Relaxed crystal structures

CaGaSnH (P3m1), relaxed in PBE:
{"group": "P3m1", "cell": {"a": 4.389, "c": 4.968}, "sites": [["Ca", "1a", 0, 0, 0], ["Ga", "1b", "1/3", "2/3", 0.3825], ["Sn", "1c", "2/3", "1/3", 0.5519], ["H", "1b", "1/3", "2/3", 0.0346]]}

CaAlGeH (P3m1), relaxed in PBE:
{"group": "P3m1", "cell": {"a": 4.176, "c": 4.749}, "sites": [["Ca", "1a", 0, 0, 0], ["Al", "1b", "1/3", "2/3", 0.4543], ["Ge", "1c", "2/3", "1/3", 0.5756], ["H", "1b", "1/3", "2/3", 0.0867]]}

CaZnAsH (P3m1), relaxed in PBE:
{"group": "P3m1", "cell": {"a": 4.129, "c": 4.686}, "sites": [["Ca", "1a", 0, 0, 0], ["Zn", "1b", "1/3", "2/3", 0.4447], ["As", "1c", "2/3", "1/3", 0.585], ["H", "1b", "1/3", "2/3", 0.0801]]}

CaScGeH (P-6m2), relaxed in PBE:
{"group": "P-6m2", "cell": {"a": 4.571, "c": 4.318}, "sites": [["Ca", "1a", 0, 0, 0], ["Sc", "1d", "1/3", "2/3", 0.5], ["Ge", "1f", "2/3", "1/3", 0.5], ["H", "1c", "1/3", "2/3", 0]]}

CaMgAsH (P3m1), relaxed in PBE:
{"group": "P3m1", "cell": {"a": 4.264, "c": 5.011}, "sites": [["Ca", "1a", 0, 0, 0], ["Mg", "1b", "1/3", "2/3", 0.4901], ["As", "1c", "2/3", "1/3", 0.6389], ["H", "1b", "1/3", "2/3", 0.112]]}

Ca2AsH (P-3m1), relaxed in PBE:
{"group": "P-3m1", "cell": {"a": 4.125, "c": 6.914}, "sites": [["Ca", "2d", "1/3", "2/3", 0.227], ["As", "1a", 0, 0, 0], ["H", "1b", 0, 0, 0.5]]}

Ca2AsH (R-3m), relaxed in PBE:
{"group": "R-3m", "cell": {"a": 4.259, "c": 17.693}, "sites": [["As", "3a", 0, 0, 0], ["H", "3b", 0, 0, 0.5], ["Ca", "6c", 0, 0, 0.2497]]}

CaBeAsH (P3m1), relaxed in PBE:
{"group": "P3m1", "cell": {"a": 3.883, "c": 4.491}, "sites": [["Ca", "1a", 0, 0, 0], ["Be", "1b", "1/3", "2/3", 0.4244], ["As", "1c", "2/3", "1/3", 0.5379], ["H", "1b", "1/3", "2/3", 0.0969]]}

CaBeSbH (P3m1), relaxed in PBE:
{"group": "P3m1", "cell": {"a": 4.123, "c": 4.724}, "sites": [["Ca", "1a", 0, 0, 0], ["Be", "1b", "1/3", "2/3", 0.3785], ["Sb", "1c", "2/3", "1/3", 0.5227], ["H", "1b", "1/3", "2/3", 0.07]]}

CaSiBH (P3m1), relaxed in PBE:
{"group": "P3m1", "cell": {"a": 3.615, "c": 4.587}, "sites": [["Ca", "1a", 0, 0, 0], ["B", "1b", "1/3", "2/3", 0.4], ["Si", "1c", "2/3", "1/3", 0.5175], ["H", "1b", "1/3", "2/3", 0.1214]]}
